Relaxed structures: GaSb/Hg0.0625Zn0.125Cd0.8125Se on GaSb(110)

Each layer is strained to the substrate's lattice, and an alloy is one quasirandom cell.

Bulk Hg0.0625Zn0.125Cd0.8125Se, strained in its (110) plane (13 Cd, 1 Hg, 16 Se and 2 Zn atoms), relaxed in r2SCAN+rVV10:
32
Lattice="8.6394 0 0 0 12.218 0 0 0 8.4968" pbc="T T T"
Se 6.602 4.739 1.047
Cd 4.306 6.12 1.033
Zn 0.027 6.151 1.04
Se 2.176 10.576 0.952
Hg 0.032 12.167 1.043
Cd 4.288 12.187 1.044
Se 2.044 4.704 1.061
Se 6.461 10.682 1.06
Cd 6.493 3.089 3.15
Se 0.002 7.545 3.079
Se 0.003 1.517 3.201
Se 4.312 1.54 3.18
Cd 2.142 3.074 3.152
Se 4.318 7.642 3.186
Cd 2.131 9.124 3.178
Cd 6.508 9.112 3.173
Se 2.157 4.598 5.307
Se 6.478 4.632 5.313
Cd 0.016 6.146 5.341
Cd 4.299 6.134 5.342
Se 6.479 10.662 5.312
Cd 0.024 12.152 5.327
Cd 4.286 12.172 5.328
Se 2.149 10.556 5.428
Se 8.637 1.549 7.416
Se 4.317 1.571 7.44
Se 4.211 7.743 7.439
Cd 6.511 9.099 7.449
Cd 2.142 3.085 7.464
Cd 6.492 3.094 7.462
Se 0.12 7.648 7.546
Zn 2.148 9.115 7.455

A superlattice of the two layers (26 Cd, 32 Ga, 2 Hg, 32 Sb, 32 Se and 4 Zn atoms), relaxed in r2SCAN:
128
Lattice="8.6394 0 0 0 12.218 0 0 0 34.2725" pbc="T T T"
Sb 2.154 10.752 1.014
Ga 0.019 0.083 1.114
Ga 4.29 0.082 1.103
Sb 2.157 4.743 1.116
Sb 6.473 4.785 1.071
Ga 0.016 6.267 1.095
Ga 4.294 6.271 1.118
Sb 6.475 10.838 1.127
Sb -0.001 1.728 3.197
Sb 4.309 1.727 3.194
Ga 6.474 3.269 3.23
Sb 4.312 7.848 3.239
Sb 8.635 7.843 3.227
Ga 2.153 3.262 3.281
Ga 2.152 9.371 3.254
Ga 6.474 9.368 3.296
Ga 4.319 0.207 5.371
Ga 8.634 0.205 5.366
Sb 2.157 4.776 5.436
Sb 6.476 4.763 5.412
Ga 4.319 6.295 5.378
Ga 8.633 6.295 5.377
Sb 2.156 10.899 5.408
Sb 6.476 10.895 5.441
Sb 4.315 1.726 7.545
Sb 8.636 1.729 7.53
Sb 4.316 7.83 7.535
Sb 8.634 7.828 7.544
Ga 2.155 3.252 7.591
Ga 6.475 3.252 7.58
Ga 2.155 9.358 7.564
Ga 6.475 9.357 7.589
Ga 4.316 0.192 9.699
Ga 8.638 0.192 9.673
Sb 2.158 4.781 9.744
Sb 6.477 4.782 9.737
Ga 4.317 6.309 9.694
Ga 8.638 6.312 9.715
Sb 2.156 10.883 9.731
Sb 6.478 10.888 9.741
Sb 8.638 1.721 11.824
Sb 4.318 7.847 11.839
Sb 4.317 1.706 11.866
Ga 2.162 3.241 11.897
Ga 6.472 3.242 11.895
Sb 8.637 7.846 11.876
Ga 2.16 9.372 11.911
Ga 6.475 9.371 11.909
Ga 0 0.177 13.957
Ga 4.318 0.214 14.05
Sb 2.163 4.802 14.037
Sb 6.475 4.801 14.04
Ga 0 6.325 14.034
Ga 4.318 6.331 13.988
Sb 2.16 10.879 14.1
Sb 6.478 10.882 14.087
Sb 0 1.758 16.056
Sb 4.319 1.714 16.22
Ga 2.174 3.238 16.168
Ga 6.466 3.239 16.176
Sb 4.321 7.783 16.167
Ga 2.136 9.25 16.214
Ga 6.503 9.251 16.187
Sb 8.638 7.698 16.276
Hg 0.008 0.026 18.109
Se 2.05 4.517 18.286
Se 6.597 4.51 18.303
Zn 0.006 5.995 18.285
Cd 4.326 5.989 18.262
Se 2.145 10.533 18.327
Se 6.496 10.544 18.283
Cd 4.317 12.098 18.296
Cd 2.134 2.84 20.398
Cd 6.505 2.85 20.441
Se 0.005 7.326 20.372
Cd 6.513 8.902 20.377
Se 0.002 1.297 20.511
Se 4.317 1.337 20.521
Se 4.321 7.434 20.479
Cd 2.132 8.913 20.457
Se 2.161 4.397 22.544
Se 6.482 10.44 22.541
Se 6.48 4.441 22.574
Cd 0.022 5.944 22.646
Cd 4.299 5.939 22.649
Cd 0.025 11.935 22.632
Cd 4.29 11.949 22.647
Se 2.15 10.34 22.716
Se 0 1.339 24.717
Se 4.322 1.369 24.738
Cd 2.144 2.883 24.704
Cd 6.498 2.891 24.715
Zn 2.151 8.915 24.746
Cd 6.514 8.903 24.695
Se 0.122 7.452 24.838
Se 4.213 7.542 24.75
Se 2.184 10.385 26.731
Se 2.049 4.497 26.81
Se 6.606 4.537 26.801
Zn 0.031 5.941 26.816
Cd 4.31 5.917 26.847
Se 6.466 10.482 26.812
Cd 4.297 11.998 26.848
Hg 0.037 11.973 26.862
Cd 2.146 2.883 28.906
Cd 6.504 2.898 28.899
Se 0.01 7.33 28.855
Cd 2.142 8.906 28.927
Cd 6.511 8.892 28.906
Se 0.009 1.324 29.023
Se 4.32 1.356 28.979
Se 4.324 7.419 29.02
Se 6.484 10.46 31.037
Se 2.162 4.383 31.083
Se 6.484 4.419 31.076
Cd 0.022 5.929 31.121
Cd 0.024 11.946 31.147
Cd 4.299 11.956 31.1
Cd 4.305 5.918 31.197
Se 2.16 10.368 31.156
Se 4.319 1.348 33.246
Se 0.111 7.586 33.249
Se 8.636 1.358 33.267
Cd 2.161 2.938 33.303
Cd 6.475 2.946 33.283
Se 4.207 7.595 33.288
Zn 2.156 9.064 33.269
Cd 6.481 9.064 33.294
